Relaxed surfaces of Sc3As2S (Immm)

Miller indices refer to the conventional cell with roughly a = 3.8 Å, b = 5.4 Å, c = 11.4 Å. A slab's termination, or an adsorbate's site, needn't be the most stable one. Unless it was free, the lattice is the bulk crystal's, which may come from another functional.

A (103) slab (10 As, 5 S and 15 Sc atoms), relaxed in r2SCAN+rVV10:
30
Lattice="5.379 0 0 -2.6895 8.0583 0 0 0 25.6575" pbc="T T F"
As 2.69 0.002 7.295
As 2.69 5.345 7.294
S 0 2.65 7.48
Sc 2.69 2.67 7.609
Sc 0 5.351 7.566
Sc 2.69 8.035 7.626
Sc 0 8.037 10.127
Sc 0 2.66 10.171
As 2.69 2.669 10.178
As 0 5.356 10.155
Sc 2.69 5.363 10.151
S 2.69 8.034 10.153
As 0 2.665 12.849
Sc 0 5.354 12.829
S 2.69 5.354 12.829
As 0 8.043 12.809
Sc 2.69 8.02 12.8
Sc 2.69 2.688 12.857
Sc 0 2.671 15.53
S 2.69 2.674 15.505
Sc 2.69 5.345 15.506
As 0 5.352 15.502
Sc 0 8.048 15.487
As 2.69 8.039 15.48
Sc 2.69 2.673 18.032
Sc 2.69 8.038 18.049
Sc 0 5.357 18.091
S 2.69 0 18.178
As 0 2.648 18.363
As 2.69 5.363 18.363

A (010) slab (10 As, 5 S and 15 Sc atoms), relaxed in r2SCAN+rVV10:
30
Lattice="3.8019 0 0 0 11.3865 0 0 0 25.6581" pbc="T T F"
As 1.901 1.913 7.319
As 1.901 9.474 7.319
S 1.901 5.693 7.425
Sc 0 0 7.607
Sc 0 3.783 7.594
Sc 0 7.603 7.594
Sc 1.901 1.881 10.142
Sc 1.901 9.505 10.142
S 0 0 10.152
As 0 3.789 10.163
Sc 1.901 5.693 10.177
As 0 7.598 10.163
Sc 0 0 12.829
As 1.901 1.901 12.829
Sc 0 3.801 12.829
S 1.901 5.693 12.829
Sc 0 7.585 12.829
As 1.901 9.486 12.829
S 0 0 15.506
Sc 1.901 1.881 15.516
As 0 3.789 15.495
Sc 1.901 5.693 15.482
As 0 7.598 15.495
Sc 1.901 9.505 15.516
Sc 0 0 18.051
Sc 0 3.783 18.064
Sc 0 7.603 18.064
S 1.901 5.693 18.233
As 1.901 1.913 18.339
As 1.901 9.474 18.339
